Relaxed point defects in BaTe2Sr2Be2O3 (R32)

Each is one defect in a periodic cell, named by the atoms that it adds and removes. Nearby atoms may have rearranged, and its site needn't be the most stable one. Unless it was free, the lattice is the bulk crystal's, which may come from another functional.

One O vacancy (Ba6Be12O17Sr12Te12, charge +2), loosely relaxed in r2SCAN:
59
Lattice="4.8897 -8.4692 0 2.4448 1.4115 11.4706 -9.7794 -8.4692 0" pbc="T T T"
Ba -2.486 -12.684 0.017
Ba -4.943 -8.475 0.014
Ba -2.497 -4.249 0.003
Ba 2.455 -4.214 0.079
Te -0.036 -11.281 2.034
Te -2.461 -7.085 2.029
Te 2.447 -7.115 2.024
Te -4.904 -11.306 2.143
Te -7.38 -7.027 2.073
Te -0.044 -2.786 2.458
Sr 2.164 -9.837 3.879
Sr -0.007 -5.92 3.892
Sr -4.883 -14.164 4.02
Sr -2.449 -9.887 4.004
Sr -7.214 -9.729 3.969
Sr -4.879 -5.66 3.963
Be 0.204 -3.209 5.075
Be -4.857 -11.29 5.645
O -0.903 -4.038 5.589
O 1.579 -2.957 5.576
O -0.891 -12.567 5.73
O -5.787 -12.524 5.737
O 1.556 -11.439 5.692
Be 0.001 -11.319 5.687
O -5.465 -9.877 5.72
O -5.774 -7.229 5.704
Be -2.432 -7.053 5.716
O -3.046 -5.638 5.722
O 1.821 -5.634 5.678
Be -2.435 -4.229 5.688
Be 2.471 -4.235 5.68
O -3.074 -14.14 5.811
Be -2.426 -12.73 5.792
O -3.333 -11.483 5.755
O -0.591 -9.895 5.767
Be -4.854 -8.463 5.782
Be -0.001 -8.472 5.838
O -3.326 -8.303 5.764
O 1.549 -8.31 5.761
O -0.895 -7.226 5.758
Be -7.297 -7.057 5.769
Be 2.448 -7.048 5.765
O 3.978 -7.233 5.871
O 1.577 0.139 5.874
Be 5.091 -8.063 6.376
Sr -2.467 -9.893 7.507
Sr -4.871 -5.669 7.485
Sr -0.025 -5.571 7.455
Sr 2.561 -1.536 7.474
Sr 2.14 -9.944 7.597
Sr 4.904 -5.359 7.586
Te 4.845 -8.51 8.996
Te -2.441 -12.698 9.449
Te -4.933 -8.507 9.403
Te -0.076 -8.419 9.372
Te -2.461 -4.228 9.394
Te 2.415 -4.197 9.441
Ba 2.397 -7.072 11.396
Ba -7.322 -7.061 11.451

One O vacancy (Ba6Be12O17Sr12Te12, charge +1, atomic moments summing to 0.4 μB), loosely relaxed in r2SCAN:
59
Lattice="4.8897 -8.4692 0 2.4448 1.4115 11.4706 -9.7794 -8.4692 0" pbc="T T T"
Ba -2.477 -12.72 -0.001
Ba -4.914 -8.47 0.014
Ba 2.433 -4.208 0.029
Te -4.878 -11.295 2.087
Te -0.021 -11.303 2.062
Te -7.336 -7.053 2.082
Te -2.441 -7.054 2.076
Te 2.428 -7.061 2.098
Te -0.042 -2.785 2.203
Sr 2.305 -9.856 3.926
Sr -4.885 -14.111 3.969
Sr -2.453 -9.879 3.99
Sr -7.258 -9.849 3.959
Sr -4.877 -5.653 3.98
Sr -0.018 -5.698 3.964
Be 0.093 -2.929 5.575
O -3.071 -14.134 5.739
O -0.898 -12.553 5.736
O -5.784 -12.548 5.731
O -3.34 -11.473 5.731
O 1.538 -11.427 5.728
Be -4.869 -11.301 5.679
Be -0.009 -11.296 5.694
O -5.484 -9.886 5.733
O -0.626 -9.881 5.741
O -3.337 -8.295 5.747
O 1.536 -8.319 5.75
O 3.967 -7.265 5.742
O -5.783 -7.228 5.725
O -0.897 -7.208 5.747
Be -7.308 -7.058 5.695
Be 2.431 -7.064 5.704
Be -2.434 -7.046 5.704
O -3.052 -5.628 5.732
O 1.82 -5.645 5.731
O -0.917 -4.011 5.734
O 1.575 -2.967 5.71
Be -2.434 -12.721 5.773
Be -4.867 -8.469 5.778
Be -0.009 -8.467 5.798
O -8.211 -8.333 5.751
Be -2.454 -4.211 5.773
Be 2.469 -4.245 5.764
Be 4.976 -8.352 5.883
Sr -2.466 -9.894 7.488
Sr -4.889 -5.659 7.488
Sr -0.01 -5.64 7.504
Sr 4.902 -5.588 7.507
Sr 2.52 -1.437 7.504
Sr 2.313 -9.899 7.551
Te 4.855 -8.521 9.284
Te -2.448 -12.708 9.398
Te -4.894 -8.474 9.395
Te -0.034 -8.462 9.389
Te -2.447 -4.243 9.393
Te 2.425 -4.242 9.402
Ba 2.441 -7.064 11.418
Ba 7.314 -7.069 11.456
Ba 0.002 -2.808 11.455

One Te vacancy (Ba6Be12O18Sr12Te11, charge +2), loosely relaxed in r2SCAN:
59
Lattice="4.8897 -8.4692 0 2.4448 1.4115 11.4706 -9.7794 -8.4692 0" pbc="T T T"
Ba -7.324 -12.705 0.003
Ba -9.615 -8.37 0.14
Ba -0.146 -8.383 0.15
Ba -2.458 -4.402 0.15
Te 0.027 -11.26 2.039
Te 2.453 -7.094 2.043
Te -0.026 -2.799 2.031
Te -4.884 -11.295 2.087
Te -2.488 -7.086 2.139
Te -7.295 -7.028 2.112
Sr -7.336 -9.858 3.936
Sr 2.465 -9.885 3.945
Sr -4.902 -14.124 3.956
Sr -2.443 -9.898 4.005
Sr -4.897 -5.625 4.004
Sr 0.018 -5.632 3.979
Be -4.876 -11.268 5.602
O -5.495 -9.86 5.642
O -3.086 -14.116 5.7
O -5.825 -12.488 5.675
O -0.921 -12.539 5.719
O 1.519 -11.485 5.652
Be -0.016 -11.301 5.655
Be -0.001 -8.46 5.741
Be -4.872 -8.445 5.742
O -3.338 -8.312 5.741
O 1.538 -8.299 5.688
O -5.801 -7.214 5.739
O -0.897 -7.212 5.709
Be -7.337 -7.057 5.728
Be -2.434 -7.062 5.686
Be 2.45 -7.053 5.716
O -3.067 -5.656 5.734
O 1.825 -5.642 5.707
Be -2.441 -4.251 5.732
Be 2.42 -4.226 5.704
O -0.912 -4.063 5.702
O 1.522 -2.974 5.673
Be -0.014 -2.812 5.71
Be -2.448 -12.71 5.761
O -3.361 -11.463 5.755
O -0.609 -9.882 5.761
Be 4.897 -8.46 5.865
O 3.987 -7.21 5.873
O -0.63 -1.398 5.873
O 1.546 0.149 5.863
Sr 2.266 -9.971 7.393
Sr 4.898 -5.449 7.398
Sr 2.591 -1.513 7.361
Sr -2.432 -9.887 7.489
Sr -4.872 -5.649 7.48
Sr -0.017 -5.637 7.458
Te -2.466 -12.769 9.39
Te -4.96 -8.472 9.38
Te 0.072 -8.435 9.391
Te -2.394 -4.166 9.388
Te 2.426 -4.236 9.388
Ba -2.458 -7.079 11.442
Ba 0.004 -11.271 11.461

One Te vacancy (Ba6Be12O18Sr12Te11, charge +1, atomic moments summing to 0.2 μB), loosely relaxed in r2SCAN:
59
Lattice="4.8897 -8.4692 0 2.4448 1.4115 11.4706 -9.7794 -8.4692 0" pbc="T T T"
Ba -7.328 -12.702 0.001
Ba -9.729 -8.439 0.041
Ba -0.041 -8.446 0.041
Ba -2.444 -4.284 0.044
Te -4.89 -11.283 2.088
Te 0.016 -11.282 2.06
Te -7.334 -7.051 2.089
Te -2.448 -7.057 2.074
Te 2.449 -7.073 2.067
Te -0.006 -2.809 2.066
Sr -4.902 -14.114 3.979
Sr -7.335 -9.864 3.974
Sr -2.44 -9.88 3.988
Sr 2.454 -9.884 3.978
Sr -4.894 -5.646 3.977
Sr 0.007 -5.638 3.977
O -3.078 -14.109 5.717
O -5.803 -12.52 5.725
O -0.91 -12.541 5.715
O -3.352 -11.451 5.734
O 1.529 -11.459 5.718
Be -4.882 -11.279 5.671
Be -0.008 -11.292 5.682
O -5.516 -9.872 5.717
O -0.627 -9.878 5.736
O -3.35 -8.303 5.729
O 1.537 -8.298 5.721
O -5.801 -7.218 5.726
O -0.908 -7.22 5.718
Be -2.443 -7.055 5.681
Be 2.448 -7.052 5.704
Be -7.336 -7.05 5.711
O -3.065 -5.641 5.72
O 1.816 -5.644 5.716
O -0.905 -4.067 5.714
O 1.535 -2.985 5.711
Be -0.001 -2.818 5.708
Be -2.443 -12.7 5.765
Be -4.885 -8.46 5.765
Be 0 -8.466 5.76
Be 4.892 -8.465 5.807
O 3.986 -7.217 5.796
Be -2.439 -4.232 5.763
Be 2.44 -4.234 5.757
O -0.627 -1.404 5.796
O 1.536 0.166 5.802
Sr 2.389 -9.907 7.437
Sr 4.894 -5.581 7.44
Sr 2.494 -1.443 7.438
Sr -2.445 -9.881 7.474
Sr -4.883 -5.636 7.472
Sr -0.006 -5.64 7.465
Te -2.455 -12.734 9.383
Te -4.925 -8.464 9.381
Te 0.03 -8.457 9.385
Te -2.417 -4.2 9.385
Te 2.439 -4.24 9.38
Ba -2.454 -7.065 11.45
Ba -0.005 -11.288 11.467

One Ba vacancy (Ba5Be12O18Sr12Te12, charge -2), loosely relaxed in r2SCAN:
59
Lattice="4.8897 -8.4692 0 2.4448 1.4115 11.4706 -9.7794 -8.4692 0" pbc="T T T"
Te -2.438 -7.059 2.047
Te -4.893 -11.289 2.092
Te -0.008 -11.297 2.069
Te -7.265 -7.02 2.176
Te 2.398 -7.01 2.154
Te -0.008 -2.893 2.154
Sr 2.477 -9.846 3.937
Sr -4.886 -14.141 3.967
Sr -7.386 -9.878 3.968
Sr -2.443 -9.871 3.954
Sr -4.861 -5.654 4.006
Sr 0.006 -5.641 4
O -3.075 -14.108 5.745
O -0.903 -12.541 5.707
O -3.355 -11.451 5.676
O 1.543 -11.459 5.694
Be -4.895 -11.291 5.659
Be 0.008 -11.296 5.657
O -5.526 -9.879 5.69
O -0.615 -9.882 5.698
O -8.247 -8.295 5.729
O -3.359 -8.305 5.669
O 1.536 -8.3 5.745
O 3.983 -7.213 5.723
Be -2.449 -7.06 5.704
Be -7.333 -7.048 5.68
Be 2.447 -7.05 5.696
O 3.986 -4.078 5.737
Be 0.007 -2.823 5.705
O -0.624 -1.41 5.703
Be -2.443 -12.697 5.769
Be -4.894 -8.471 5.767
Be 0.005 -8.47 5.776
Be 4.885 -8.465 5.789
O -5.799 -7.217 5.758
O -0.913 -7.229 5.762
O -3.07 -5.649 5.772
O 1.819 -5.64 5.785
Be -2.441 -4.237 5.799
Be 2.447 -4.226 5.805
O -0.906 -4.069 5.8
O 1.545 -2.971 5.773
Sr -2.441 -9.877 7.479
Sr 2.442 -9.889 7.473
Sr -4.941 -5.656 7.527
Sr -0.007 -5.66 7.518
Sr 4.918 -5.661 7.507
Sr 2.469 -1.366 7.5
Te -2.458 -12.627 9.316
Te -4.826 -8.498 9.315
Te 4.834 -8.51 9.294
Te 0.013 -8.469 9.421
Te -2.447 -4.23 9.402
Te 2.443 -4.23 9.377
Ba -0.066 -11.382 11.464
Ba -2.542 -7.061 11.465
Ba 2.559 -7.053 11.463
Ba 4.885 -2.815 11.465
Ba 0.058 -2.734 11.467

One Ba vacancy (Ba5Be12O18Sr12Te12, charge -1, atomic moments summing to 0.5 μB), loosely relaxed in r2SCAN:
59
Lattice="4.8897 -8.4692 0 2.4448 1.4115 11.4706 -9.7794 -8.4692 0" pbc="T T T"
Ba -2.495 -12.777 0.003
Ba 0.082 -8.457 0.001
Ba 2.436 -4.227 0.001
Te -4.892 -11.292 2.087
Te -0.005 -11.301 2.071
Te -7.294 -7.048 2.139
Te -2.438 -7.045 2.056
Te 2.392 -6.995 2.139
Te 0.006 -2.874 2.135
Sr -2.448 -9.872 3.949
Sr -4.884 -14.131 3.965
Sr -7.363 -9.883 3.976
Sr 2.462 -9.85 3.957
Sr -4.866 -5.664 3.994
Sr -0.006 -5.647 4.027
O -3.069 -14.111 5.741
O -5.792 -12.545 5.726
O -0.907 -12.537 5.716
O 1.544 -11.456 5.7
O -3.352 -11.446 5.692
Be -4.891 -11.29 5.668
Be 0.008 -11.293 5.667
O -5.522 -9.878 5.702
O -0.618 -9.88 5.69
O -8.246 -8.3 5.727
O -3.357 -8.305 5.675
O 1.537 -8.3 5.742
O 3.977 -7.218 5.724
Be -7.334 -7.053 5.685
Be -2.449 -7.059 5.705
Be 2.443 -7.047 5.693
Be 0.004 -2.821 5.713
O -0.626 -1.407 5.712
Be -2.446 -12.697 5.761
Be -4.891 -8.47 5.767
Be 0.005 -8.471 5.772
Be 4.888 -8.465 5.781
O -5.799 -7.219 5.755
O -0.915 -7.231 5.773
O -3.07 -5.647 5.765
O 1.815 -5.639 5.783
Be -2.44 -4.235 5.804
Be 2.451 -4.228 5.802
O -0.904 -4.07 5.788
O 1.54 -2.979 5.762
Sr -2.432 -9.871 7.444
Sr 2.446 -9.89 7.476
Sr -4.923 -5.656 7.508
Sr -0.004 -5.657 7.516
Sr 4.893 -5.653 7.486
Sr 2.464 -1.377 7.495
Te -2.475 -12.645 9.339
Te -4.818 -8.512 9.327
Te 4.864 -8.477 9.328
Te 0.015 -8.487 9.414
Te -2.45 -4.228 9.4
Te 2.448 -4.222 9.38
Ba -2.506 -7.064 11.468
Ba 0.044 -2.753 11.465

One Sr vacancy (Ba6Be12O18Sr11Te12, charge -2), loosely relaxed in r2SCAN:
59
Lattice="4.8897 -8.4692 0 2.4448 1.4115 11.4706 -9.7794 -8.4692 0" pbc="T T T"
Ba -4.918 -8.505 0.007
Ba 4.846 -8.448 0.043
Ba -2.422 -4.193 0.032
Ba 0.013 -8.475 0.051
Te -0.021 -11.321 2.014
Te 2.409 -6.955 2.004
Te 0.063 -2.807 2.007
Te -4.857 -11.319 2.098
Te -7.345 -7.052 2.074
Te -2.457 -7.068 2.058
Sr -7.348 -9.882 3.916
Sr -4.884 -5.602 3.889
Sr -0.008 -5.56 3.937
Sr -4.974 -14.2 3.979
Sr -2.329 -9.907 3.985
O -0.965 -12.508 5.58
O -8.232 -8.26 5.629
O -0.92 -7.256 5.598
Be -2.447 -7.086 5.56
Be -7.324 -7.014 5.619
O -3.037 -5.671 5.586
O 1.865 -5.643 5.609
O 1.554 -3.025 5.593
O -3.102 -14.088 5.679
Be -2.486 -12.675 5.702
O -5.772 -12.536 5.7
O -3.369 -11.407 5.731
Be -4.905 -11.257 5.66
O -5.569 -9.858 5.714
Be -4.915 -8.451 5.729
O -3.371 -8.322 5.669
O -5.786 -7.17 5.664
Be 2.477 -4.241 5.669
Be 0.009 -11.303 5.771
O -0.598 -9.885 5.802
Be 0.022 -8.471 5.838
O 3.981 -7.251 5.797
Be 2.447 -7.078 5.768
Be -2.434 -4.254 5.845
O -0.896 -4.094 5.801
Be 0.015 -2.845 5.78
Be 4.906 -8.486 5.851
O 1.426 -11.653 6.186
O 1.451 -8.127 6.214
O -0.395 -1.441 6.19
Sr 0.094 -5.824 7.403
Sr -4.803 -5.5 7.37
Sr 2.28 -1.411 7.392
Sr 2.456 -9.918 7.482
Sr -2.478 -9.84 7.472
Sr 4.91 -5.625 7.46
Te -2.412 -12.687 9.321
Te -4.949 -8.401 9.302
Te 2.429 -4.241 9.322
Te -2.346 -4.33 9.45
Te -0.065 -8.506 9.48
Te 4.899 -8.393 9.459
Ba -4.89 -11.256 11.415
Ba 0.037 -11.322 11.447

One Sr vacancy (Ba6Be12O18Sr11Te12, charge -1, atomic moments summing to 0.5 μB), loosely relaxed in r2SCAN:
59
Lattice="4.8897 -8.4692 0 2.4448 1.4115 11.4706 -9.7794 -8.4692 0" pbc="T T T"
Ba -4.908 -8.506 0.019
Ba -0.03 -8.467 0
Ba 4.871 -8.449 0.006
Ba -2.418 -4.215 0.001
Te 0.016 -11.289 2.015
Te 2.375 -6.926 2.003
Te 0.084 -2.841 1.993
Te -4.867 -11.355 2.08
Te -2.455 -7.07 2.053
Te -7.353 -7.05 2.068
Sr -7.336 -9.881 3.927
Sr -4.879 -5.613 3.902
Sr -4.95 -14.205 4.001
Sr -2.337 -9.909 3.998
Sr -0.059 -5.558 3.973
O -0.964 -12.507 5.564
O -8.236 -8.252 5.621
O -0.926 -7.26 5.62
Be -2.451 -7.088 5.57
Be -7.32 -7.013 5.625
O -3.03 -5.668 5.574
O 1.861 -5.647 5.602
O 1.55 -3.025 5.587
O -3.102 -14.087 5.692
Be -2.482 -12.676 5.702
O -5.777 -12.537 5.696
O -3.372 -11.413 5.735
Be -4.907 -11.26 5.67
O -5.566 -9.859 5.717
Be -4.916 -8.45 5.733
O -3.372 -8.324 5.672
O -5.784 -7.168 5.669
Be 2.47 -4.243 5.671
Be 0.004 -11.302 5.772
O -0.604 -9.886 5.793
Be 0.019 -8.475 5.846
O 3.982 -7.247 5.789
Be 2.446 -7.076 5.783
O -0.899 -4.084 5.823
Be 0.016 -2.839 5.799
Be 4.906 -8.484 5.853
Be -2.436 -4.252 5.856
O 1.413 -11.665 6.205
O 1.448 -8.127 6.215
O -0.389 -1.435 6.211
Sr -4.799 -5.489 7.349
Sr 0.097 -5.825 7.421
Sr 2.27 -1.407 7.385
Sr 2.458 -9.92 7.478
Sr -2.472 -9.837 7.458
Sr 4.905 -5.626 7.464
Te -2.392 -12.694 9.331
Te -4.943 -8.396 9.302
Te 2.442 -4.233 9.323
Te -0.074 -8.518 9.483
Te 4.902 -8.386 9.471
Te -2.352 -4.346 9.46
Ba -4.867 -11.221 11.333
Ba 0.044 -11.325 11.442

One Be vacancy (Ba6Be11O18Sr12Te12, charge -2), loosely relaxed in r2SCAN:
59
Lattice="4.8897 -8.4692 0 2.4448 1.4115 11.4706 -9.7794 -8.4692 0" pbc="T T T"
Ba -2.441 -12.671 0.009
Ba -9.757 -8.456 0.006
Ba -4.91 -8.488 0.001
Ba -0.023 -8.469 0.001
Te -7.292 -7.039 2.031
Te 2.435 -7.033 2.032
Te 0.015 -2.841 2.04
Te -4.922 -11.293 2.097
Te 0.017 -11.251 2.089
Te -2.475 -7.082 2.099
Sr -2.476 -9.902 3.998
Sr -0.008 -5.676 3.97
Sr -4.897 -5.588 3.991
Sr -4.897 -14.281 4.074
Sr -7.552 -9.762 4.138
Sr 2.645 -9.743 4.066
O -2.987 -14.082 5.71
O -0.894 -12.49 5.742
O -3.363 -11.436 5.737
O 1.557 -11.445 5.728
Be -4.921 -11.304 5.711
Be 0.034 -11.254 5.693
O -5.523 -9.876 5.745
O -0.654 -9.875 5.73
O -3.339 -8.335 5.737
O 1.475 -8.271 5.711
O -0.945 -7.225 5.725
O -5.656 -7.131 5.715
Be -2.472 -7.061 5.687
O 3.842 -7.103 5.701
Be -7.207 -7.02 5.727
Be 2.372 -6.997 5.678
O -3.098 -5.647 5.725
O 1.696 -5.608 5.71
O -0.907 -4.212 5.71
O 3.988 -4.105 5.75
Be -0.021 -2.931 5.706
O -0.677 -1.61 5.733
Be -2.431 -12.664 5.771
Be -4.885 -8.469 5.774
Be -0.037 -8.468 5.76
O -8.025 -8.238 5.847
Be 2.451 -4.259 5.779
Be -2.443 -4.238 5.76
O 1.532 -3.029 5.755
Sr 2.643 -9.723 7.391
Sr 4.945 -5.941 7.365
Sr 2.258 -1.354 7.446
Sr -2.46 -9.888 7.468
Sr -0.012 -5.667 7.472
Sr -4.876 -5.592 7.474
Te -2.431 -12.72 9.373
Te 0.002 -8.494 9.396
Te -4.909 -8.449 9.366
Te 2.45 -4.282 9.387
Te -2.436 -4.206 9.388
Te 4.887 -8.491 9.563
Ba -4.899 -11.279 11.425
Ba 0.002 -2.847 11.467

One interstitial Te atom (Ba6Be12O18Sr12Te13, charge -2), loosely relaxed in r2SCAN:
61
Lattice="4.8897 -8.4692 0 2.4448 1.4115 11.4706 -9.7794 -8.4692 0" pbc="T T T"
Ba -2.445 -4.193 0.006
Te -0.304 -11.116 1.818
Te 0.438 -2.47 1.753
Te -2.536 -7.411 1.851
Te 2.446 -7.005 1.992
Te -4.931 -11.361 2.093
Te -7.359 -6.99 2.07
Te -2.291 -4.131 3.149
Sr -2.447 -9.899 3.908
Sr -7.313 -9.836 3.942
Sr -4.871 -5.653 3.918
Sr -4.905 -14.109 3.954
Sr 2.459 -9.692 3.983
Sr 0.118 -5.724 4.04
O -0.928 -12.527 5.64
Be -4.896 -11.276 5.647
O -3.086 -14.103 5.697
Be -2.453 -12.695 5.709
O -5.803 -12.523 5.715
O -3.368 -11.455 5.68
Be 0 -11.286 5.724
O -5.511 -9.863 5.707
O -0.63 -9.873 5.673
O -8.24 -8.279 5.707
O -3.351 -8.306 5.665
O -5.798 -7.203 5.716
O -0.902 -7.229 5.739
O 3.98 -7.208 5.705
Be -2.442 -7.052 5.73
Be -7.326 -7.034 5.664
O 1.544 -2.959 5.68
O -0.615 -1.388 5.723
Be 0.001 -8.475 5.814
Be 4.898 -8.452 5.766
Be -4.882 -8.446 5.751
O 1.537 -8.281 5.818
Be 2.448 -7.041 5.786
O 1.839 -5.629 5.843
Be -2.431 -4.22 5.762
Be 2.44 -4.207 5.803
Be -0.001 -2.813 5.767
O -3.047 -5.673 5.939
O 1.482 -11.466 6.009
O -0.882 -4.02 6.063
Sr -2.459 -9.857 7.388
Sr 4.885 -5.613 7.435
Sr -4.866 -5.549 7.446
Sr 2.448 -1.381 7.425
Sr 2.492 -9.968 7.528
Sr -0.081 -5.67 7.556
Te -2.463 -12.63 9.249
Te -4.9 -8.44 9.232
Te -0.058 -8.523 9.296
Te 4.922 -8.412 9.315
Te 2.452 -4.185 9.314
Te -2.483 -4.267 9.528
Ba -2.416 -15.406 11.347
Ba -0.06 -11.272 11.436
Ba -4.86 -11.247 11.372
Ba -2.534 -7.14 11.446
Ba 2.386 -7.038 11.363

One interstitial Te atom (Ba6Be12O18Sr12Te13, charge -1, atomic moments summing to 0.5 μB), loosely relaxed in r2SCAN:
61
Lattice="4.8897 -8.4692 0 2.4448 1.4115 11.4706 -9.7794 -8.4692 0" pbc="T T T"
Te 0.288 -2.317 1.873
Te -0.22 -11.132 1.955
Te -2.642 -7.419 1.96
Te 2.443 -7.009 2.01
Te -4.945 -11.347 2.092
Te -7.34 -6.963 2.061
Te -1.922 -4.292 2.835
Sr 2.428 -9.82 3.934
Sr -4.82 -5.583 3.905
Sr -4.884 -14.117 3.966
Sr -2.479 -9.923 3.974
Sr -7.277 -9.814 3.972
Sr 0.23 -5.92 4.16
Be -7.325 -7.036 5.647
O -3.076 -14.103 5.725
Be -2.446 -12.694 5.747
O -5.789 -12.524 5.725
O -0.916 -12.529 5.661
O -3.359 -11.453 5.733
O 1.531 -11.448 5.745
Be -4.887 -11.277 5.686
Be 0.005 -11.288 5.674
O -5.501 -9.863 5.733
O -0.629 -9.884 5.742
Be 4.903 -8.473 5.748
Be -4.884 -8.444 5.748
O -8.233 -8.287 5.706
O -3.354 -8.299 5.721
O 1.525 -8.272 5.727
O -5.793 -7.202 5.656
O 4.001 -7.222 5.716
Be -2.454 -7.047 5.741
Be -2.404 -4.232 5.714
O 1.556 -2.972 5.696
Be 0.013 -2.831 5.734
O -0.616 -1.41 5.699
O -0.921 -7.243 5.847
Be 2.481 -7.06 5.801
O -3.07 -5.646 5.808
Be 2.461 -4.21 5.832
Be -0.007 -8.487 5.856
O 1.883 -5.643 5.929
O -0.875 -4.052 5.989
Sr 2.46 -9.961 7.439
Sr -2.463 -9.833 7.447
Sr -4.914 -5.608 7.414
Sr 4.878 -5.604 7.447
Sr 2.432 -1.381 7.441
Sr -0.056 -5.633 7.6
Te -2.483 -12.581 9.292
Te -0.015 -8.488 9.338
Te -4.952 -8.429 9.286
Te 4.853 -8.379 9.295
Te -2.581 -4.268 9.419
Te 2.434 -4.168 9.365
Ba -0.124 -2.742 11.24
Ba -2.452 -15.326 11.31
Ba -4.939 -11.211 11.434
Ba -2.574 -7.125 11.429
Ba 2.366 -6.997 11.422
Ba -0.066 -11.24 11.467

One interstitial Ba atom (Ba7Be12O18Sr12Te12, charge +2), loosely relaxed in r2SCAN:
61
Lattice="4.8897 -8.4692 0 2.4448 1.4115 11.4706 -9.7794 -8.4692 0" pbc="T T T"
Te -0.091 -11.361 1.989
Te -4.838 -11.228 1.96
Te -7.283 -7.045 2.015
Te 2.369 -6.966 1.989
Te -0.045 -2.889 2.006
Te -2.423 -7.054 2.063
Ba 4.862 -8.481 3.4
Sr -2.43 -9.864 3.94
Sr -4.779 -13.694 4.021
Sr 2.013 -10.043 4.02
Sr -4.862 -5.669 3.984
Sr -0.025 -5.641 4.007
Sr -7.007 -10.063 4.074
O -3.09 -14.142 5.743
O -3.346 -11.499 5.686
Be -0.038 -11.339 5.745
O -0.572 -9.891 5.653
O -3.326 -8.307 5.713
O 1.556 -8.297 5.698
O -5.803 -7.23 5.723
O -0.891 -7.221 5.745
O 4.025 -7.2 5.705
Be -7.341 -7.084 5.705
Be -2.421 -7.064 5.684
Be 2.471 -7.046 5.681
O -3.058 -5.667 5.722
O 1.84 -5.637 5.742
O -0.92 -4.053 5.737
O 1.507 -2.959 5.717
Be -0.034 -2.793 5.686
O -0.672 -1.371 5.705
O 1.526 0.114 5.721
Be -2.436 -12.743 5.813
O -0.92 -12.578 5.76
O -5.842 -12.434 5.762
O 1.491 -11.52 5.808
Be -4.845 -11.255 5.815
Be 0.018 -8.455 5.775
Be -4.85 -8.433 5.832
Be -2.442 -4.267 5.815
Be 2.401 -4.212 5.811
O -5.443 -9.857 5.87
Be 4.889 -8.467 6.092
Sr -2.412 -9.855 7.439
Sr 2.39 -9.92 7.49
Sr -4.857 -5.65 7.473
Sr 0.002 -5.642 7.49
Sr 4.836 -5.597 7.489
Sr 2.48 -1.455 7.526
Te 4.857 -8.479 9.2
Te -2.47 -12.674 9.284
Te -4.843 -8.46 9.334
Te 0.003 -8.474 9.324
Te -2.447 -4.241 9.344
Te 2.438 -4.234 9.382
Ba -7.346 -7.051 11.117
Ba -0.013 -11.297 11.351
Ba -4.876 -11.25 11.377
Ba 2.4 -7.074 11.412
Ba -2.385 -7.02 11.395
Ba -0.05 -2.86 11.407

One interstitial Ba atom (Ba7Be12O18Sr12Te12, charge +1, atomic moments summing to 0.3 μB), loosely relaxed in r2SCAN:
61
Lattice="4.8897 -8.4692 0 2.4448 1.4115 11.4706 -9.7794 -8.4692 0" pbc="T T T"
Te -0.1 -11.362 1.992
Te -4.818 -11.218 1.953
Te -7.258 -7.004 2.021
Te 2.381 -6.929 2.014
Te -0.018 -2.946 2.048
Te -2.421 -7.058 2.073
Ba 4.826 -8.486 3.355
Sr -2.435 -9.867 3.937
Sr -4.799 -13.719 4.013
Sr -7.031 -10.081 4.049
Sr 2.028 -10.034 3.997
Sr -4.857 -5.661 3.986
Sr -0.022 -5.647 4.008
O -3.091 -14.144 5.743
O -3.348 -11.499 5.683
Be -0.036 -11.337 5.738
O -0.577 -9.891 5.656
O -3.328 -8.31 5.712
O 1.555 -8.3 5.697
O -5.801 -7.226 5.719
O 4.026 -7.2 5.698
Be -7.341 -7.087 5.693
Be -2.422 -7.066 5.69
Be 2.472 -7.049 5.675
O -3.061 -5.669 5.735
O -0.92 -4.057 5.745
O 1.506 -2.965 5.727
Be -0.034 -2.797 5.683
O -0.672 -1.375 5.69
O 1.532 0.11 5.713
Be -2.439 -12.744 5.806
O -0.921 -12.576 5.758
O -5.841 -12.441 5.763
O 1.494 -11.519 5.789
Be -4.848 -11.258 5.806
O -5.449 -9.859 5.849
Be 0.017 -8.457 5.783
Be -4.854 -8.434 5.825
O -0.892 -7.223 5.755
O 1.839 -5.641 5.753
Be -2.443 -4.267 5.812
Be 2.402 -4.217 5.813
Be 4.89 -8.468 6.074
Sr -2.418 -9.861 7.446
Sr 2.392 -9.922 7.484
Sr -4.87 -5.643 7.491
Sr 0.001 -5.636 7.504
Sr 4.845 -5.598 7.5
Sr 2.481 -1.452 7.52
Te 4.862 -8.487 9.193
Te -2.477 -12.667 9.292
Te -4.853 -8.456 9.32
Te 0.007 -8.466 9.322
Te -2.434 -4.226 9.347
Te 2.43 -4.228 9.386
Ba -2.469 -15.523 11.158
Ba -0.02 -11.315 11.347
Ba -4.876 -11.233 11.388
Ba 2.437 -7.075 11.416
Ba -2.402 -7.019 11.399
Ba -0.037 -2.825 11.419
